Relaxed crystal structures

Bi12PoO20 (I23), relaxed in r2SCAN:
{"group": "I23", "cell": {"a": 10.325}, "sites": [["Bi", "24f", 0.0144, 0.1771, 0.3209], ["Po", "2a", 0, 0, 0], ["O", "8c", 0.1836, 0.1836, 0.1836], ["O", "8c", 0.3808, 0.3808, 0.3808], ["O", "24f", 0.0097, 0.3666, 0.7408]]}

Bi12ThO20 (I23), relaxed in r2SCAN:
{"group": "I23", "cell": {"a": 10.295}, "sites": [["Bi", "24f", 0.0056, 0.1751, 0.3202], ["Th", "2a", 0, 0, 0], ["O", "8c", 0.1607, 0.1607, 0.1607], ["O", "8c", 0.3739, 0.3739, 0.3739], ["O", "24f", 0.0129, 0.3645, 0.7432]]}
